Relaxed structures: Fm-3m SrF2(111) on I-42m Cu2HgSiTe4(110)

7 cells of SrF2(111) on 2 of Cu2HgSiTe4(110), with [1-21] along [1-11]; the film is strained by +4.4% and −3.3% in the plane and −0.2% along its normal. The learned potential PET-MAD placed the film on the substrate, for up to three pairs of terminations. DFT then relaxed up to 6 Å on each side of the interface, with the rest of the substrate held and the rest of the film rigid, and the same atoms of each slab alone.

The interface (24 Cu, 84 F, 12 Hg, 12 Si, 42 Sr and 48 Te atoms), relaxed in r2SCAN+rVV10:
222
Lattice="7.3147 0 0 2.9304 13.9571 0 0 0 60.48" pbc="T T F"
Te 6.48 0.96 7.09
Te 4.288 7.938 7.09
Cu 4.273 0.499 7.941
Cu 2.081 7.477 7.941
Te 5.495 4.478 9.056
Te 3.303 11.456 9.056
Si 7.286 0.018 9.211
Si 5.094 6.997 9.211
Te 2.431 0.739 9.509
Te 7.554 7.718 9.509
Hg 3.092 3.498 9.873
Hg 8.215 10.477 9.873
Te 6.084 0.94 11.293
Te 3.892 7.918 11.293
Cu 6.084 3.532 11.385
Cu 3.892 10.51 11.385
Cu 1.551 6.949 11.57
Cu 6.673 13.927 11.57
Te 1.226 4.424 11.728
Te 6.348 11.402 11.728
Hg 0 0 13.679
Te 2.676 0.945 13.679
Si 2.561 3.489 13.679
Te 5.023 4.142 13.679
Hg 5.123 6.979 13.679
Te 7.798 7.924 13.679
Si 7.684 10.468 13.679
Te 2.83 11.121 13.679
Te 1.273 4.435 15.662
Te 6.396 11.413 15.662
Cu 3.657 0 15.843
Cu 6.219 3.489 15.843
Cu 1.465 6.979 15.843
Cu 4.027 10.468 15.843
Te 6.027 0.945 16.024
Te 3.835 7.924 16.024
Si 0 0 18.007
Te 2.461 0.653 18.007
Hg 2.561 3.489 18.007
Te 5.237 4.435 18.007
Si 5.123 6.979 18.007
Te 7.584 7.632 18.007
Hg 7.684 10.468 18.007
Te 3.045 11.413 18.007
Te 6.027 0.945 19.99
Te 3.835 7.924 19.99
Cu 3.657 0 20.172
Cu 6.219 3.489 20.172
Cu 1.465 6.979 20.172
Cu 4.027 10.468 20.172
Te 1.273 4.435 20.353
Te 6.396 11.413 20.353
Hg 0 0 22.336
Te 2.676 0.945 22.336
Si 2.561 3.489 22.336
Te 5.023 4.142 22.336
Hg 5.123 6.979 22.336
Te 7.798 7.924 22.336
Si 7.684 10.468 22.336
Te 2.83 11.121 22.336
Te 1.273 4.435 24.319
Te 6.396 11.413 24.319
Cu 3.657 0 24.5
Cu 6.219 3.489 24.5
Cu 1.465 6.979 24.5
Cu 4.027 10.468 24.5
Te 6.027 0.945 24.681
Te 3.835 7.924 24.681
Si 0 0 26.664
Te 2.461 0.653 26.664
Hg 2.561 3.489 26.664
Te 5.237 4.435 26.664
Si 5.123 6.979 26.664
Te 7.584 7.632 26.664
Hg 7.684 10.468 26.664
Te 3.045 11.413 26.664
Te 5.979 0.941 28.629
Te 3.791 7.919 28.63
Cu 6.26 3.477 28.811
Cu 4.048 10.457 28.811
Cu 8.658 7.042 28.949
Te 6.398 11.442 28.939
Cu 3.529 0.065 28.952
Te 1.291 4.465 28.967
Hg 5.562 6.865 30.508
Hg 3.361 13.84 30.511
Si 7.648 10.527 30.938
Si 2.514 3.553 30.985
Te 5.061 4.13 30.986
Te 2.854 11.121 30.959
Te 2.816 1.026 31.246
Te 7.949 8.008 31.236
Te 1.593 4.715 32.947
Te 6.623 11.661 32.872
Cu 6.444 4.444 32.986
Cu 4.266 10.928 33.015
F 3.086 10.633 34.604
F 6.006 4.729 34.948
F 6.332 0.663 35.201
F 5.88 8.601 35.253
F 2.617 2.575 35.393
F 2.327 6.707 35.37
F 5.622 12.71 35.466
Sr 7.501 2.646 35.947
Sr 3.619 4.672 35.946
Sr 3.967 0.693 35.97
Sr 7.252 6.716 35.955
Sr 3.538 8.632 35.985
Sr 6.818 10.658 36.045
Sr 3.264 12.676 36.002
F 8.411 8.874 36.73
F 5.106 2.773 36.788
F 1.169 4.702 36.793
F 4.858 6.626 36.819
F 8.217 12.529 36.771
F 1.407 0.716 36.868
F 4.542 10.659 36.921
F 3.89 0.645 38.417
F 3.608 4.638 38.431
F 7.217 6.681 38.414
F 7.405 2.655 38.454
F 3.431 8.6 38.459
F 6.952 10.624 38.5
F 3.208 12.62 38.48
Sr 1.429 0.682 39.286
Sr 4.991 2.679 39.264
Sr 1.216 4.668 39.273
Sr 4.774 6.65 39.279
Sr 8.337 8.67 39.27
Sr 4.546 10.646 39.329
Sr 8.123 12.638 39.281
F 6.323 0.703 40.115
F 2.562 2.696 40.115
F 6.115 4.69 40.115
F 2.354 6.684 40.115
F 5.908 8.678 40.115
F 9.461 10.672 40.115
F 5.7 12.666 40.115
F 1.404 0.653 41.775
F 4.957 2.647 41.775
F 1.196 4.641 41.775
F 4.75 6.634 41.775
F 8.303 8.628 41.775
F 4.542 10.622 41.775
F 8.095 12.616 41.775
Sr 6.301 0.677 42.609
Sr 2.54 2.671 42.609
Sr 6.093 4.665 42.609
Sr 2.332 6.659 42.609
Sr 5.886 8.652 42.609
Sr 9.439 10.646 42.609
Sr 5.678 12.64 42.609
F 3.885 0.703 43.443
F 7.438 2.696 43.443
F 3.677 4.69 43.443
F 7.231 6.684 43.443
F 3.469 8.678 43.443
F 7.023 10.672 43.443
F 3.262 12.666 43.443
F 6.28 0.653 45.103
F 2.519 2.647 45.103
F 6.073 4.641 45.103
F 2.312 6.634 45.103
F 5.865 8.628 45.103
F 9.418 10.622 45.103
F 5.657 12.616 45.103
Sr 3.863 0.677 45.937
Sr 7.417 2.671 45.937
Sr 3.655 4.665 45.937
Sr 7.209 6.659 45.937
Sr 3.448 8.652 45.937
Sr 7.001 10.646 45.937
Sr 3.24 12.64 45.937
F 1.446 0.703 46.771
F 5 2.696 46.771
F 1.239 4.69 46.771
F 4.792 6.684 46.771
F 8.346 8.678 46.771
F 4.585 10.672 46.771
F 8.138 12.666 46.771
F 3.842 0.653 48.431
F 7.396 2.647 48.431
F 3.634 4.641 48.431
F 7.188 6.634 48.431
F 3.427 8.628 48.431
F 6.98 10.622 48.431
F 3.219 12.616 48.431
Sr 1.428 0.675 49.267
Sr 4.982 2.669 49.267
Sr 1.22 4.662 49.267
Sr 4.774 6.656 49.267
Sr 8.328 8.65 49.267
Sr 4.566 10.644 49.267
Sr 8.12 12.638 49.267
F 6.322 0.7 50.106
F 2.561 2.694 50.106
F 6.114 4.688 50.106
F 2.353 6.682 50.106
F 5.907 8.676 50.106
F 9.46 10.67 50.106
F 5.699 12.664 50.106
F 1.385 0.638 51.738
F 4.938 2.632 51.738
F 1.177 4.626 51.738
F 4.731 6.62 51.738
F 8.284 8.614 51.738
F 4.523 10.607 51.738
F 8.076 12.601 51.738
Sr 6.283 0.662 52.575
Sr 2.522 2.655 52.575
Sr 6.075 4.649 52.575
Sr 2.314 6.643 52.575
Sr 5.868 8.637 52.575
Sr 9.421 10.631 52.575
Sr 5.66 12.625 52.575
F 3.845 0.674 53.388
F 7.399 2.668 53.388
F 3.638 4.662 53.388
F 7.191 6.656 53.388
F 3.43 8.65 53.388
F 6.984 10.644 53.388
F 3.222 12.637 53.388

The strained slab of Fm-3m SrF2(111) alone (84 F and 42 Sr atoms), relaxed in r2SCAN+rVV10:
126
Lattice="7.3147 0 0 2.9304 13.9571 0 0 0 32" pbc="T T F"
F 6.301 0.698 6.883
F 2.54 2.692 6.885
F 6.092 4.685 6.888
F 2.331 6.681 6.885
F 5.886 8.675 6.884
F 9.441 10.666 6.889
F 5.678 12.662 6.885
Sr 3.863 0.712 7.699
Sr 7.416 2.705 7.7
Sr 3.654 4.7 7.699
Sr 7.208 6.693 7.7
Sr 3.447 8.688 7.699
Sr 6.997 10.682 7.702
Sr 3.239 12.675 7.699
F 1.448 0.734 8.536
F 5.001 2.729 8.537
F 1.24 4.721 8.538
F 4.792 6.715 8.538
F 8.346 8.709 8.536
F 4.586 10.704 8.538
F 8.138 12.698 8.538
F 3.825 0.673 10.168
F 7.38 2.667 10.168
F 3.618 4.661 10.167
F 7.171 6.653 10.168
F 3.41 8.649 10.168
F 6.963 10.643 10.169
F 3.203 12.636 10.167
Sr 1.408 0.697 11.008
Sr 4.961 2.692 11.009
Sr 1.2 4.685 11.009
Sr 4.753 6.679 11.008
Sr 8.307 8.673 11.008
Sr 4.545 10.667 11.009
Sr 8.1 12.661 11.008
F 6.305 0.72 11.844
F 2.544 2.714 11.844
F 6.098 4.708 11.844
F 2.336 6.702 11.844
F 5.89 8.696 11.844
F 9.443 10.69 11.844
F 5.682 12.684 11.844
F 1.386 0.671 13.504
F 4.94 2.665 13.504
F 1.179 4.659 13.504
F 4.732 6.652 13.504
F 8.286 8.646 13.504
F 4.524 10.64 13.504
F 8.078 12.634 13.504
Sr 6.284 0.695 14.338
Sr 2.522 2.689 14.338
Sr 6.076 4.683 14.338
Sr 2.315 6.676 14.338
Sr 5.868 8.67 14.338
Sr 9.422 10.664 14.338
Sr 5.66 12.658 14.338
F 3.867 0.72 15.172
F 7.42 2.714 15.172
F 3.659 4.708 15.172
F 7.213 6.702 15.172
F 3.452 8.696 15.172
F 7.005 10.69 15.172
F 3.244 12.684 15.172
F 6.263 0.671 16.832
F 2.502 2.665 16.832
F 6.055 4.659 16.832
F 2.294 6.652 16.832
F 5.847 8.646 16.832
F 9.401 10.64 16.832
F 5.64 12.634 16.832
Sr 3.845 0.695 17.666
Sr 7.399 2.689 17.666
Sr 3.638 4.683 17.666
Sr 7.191 6.676 17.666
Sr 3.43 8.67 17.666
Sr 6.983 10.664 17.666
Sr 3.222 12.658 17.666
F 1.429 0.72 18.5
F 4.982 2.714 18.5
F 1.221 4.708 18.5
F 4.775 6.702 18.5
F 8.328 8.696 18.5
F 4.567 10.69 18.5
F 8.12 12.684 18.5
F 3.824 0.671 20.16
F 7.378 2.665 20.16
F 3.617 4.659 20.16
F 7.17 6.652 20.16
F 3.409 8.646 20.16
F 6.962 10.64 20.16
F 3.201 12.634 20.16
Sr 1.41 0.693 20.996
Sr 4.964 2.687 20.996
Sr 1.203 4.68 20.996
Sr 4.756 6.674 20.996
Sr 8.31 8.668 20.996
Sr 4.549 10.662 20.996
Sr 8.102 12.656 20.996
F 6.304 0.718 21.835
F 2.543 2.712 21.835
F 6.097 4.706 21.835
F 2.336 6.7 21.835
F 5.889 8.694 21.835
F 9.443 10.688 21.835
F 5.681 12.681 21.835
F 1.367 0.656 23.467
F 4.92 2.65 23.467
F 1.159 4.644 23.467
F 4.713 6.638 23.467
F 8.266 8.632 23.467
F 4.505 10.625 23.467
F 8.059 12.619 23.467
Sr 6.265 0.679 24.304
Sr 2.504 2.673 24.304
Sr 6.058 4.667 24.304
Sr 2.296 6.661 24.304
Sr 5.85 8.655 24.304
Sr 9.403 10.649 24.304
Sr 5.642 12.643 24.304
F 3.828 0.692 25.117
F 7.381 2.686 25.117
F 3.62 4.68 25.117
F 7.173 6.674 25.117
F 3.412 8.668 25.117
F 6.966 10.662 25.117
F 3.205 12.655 25.117
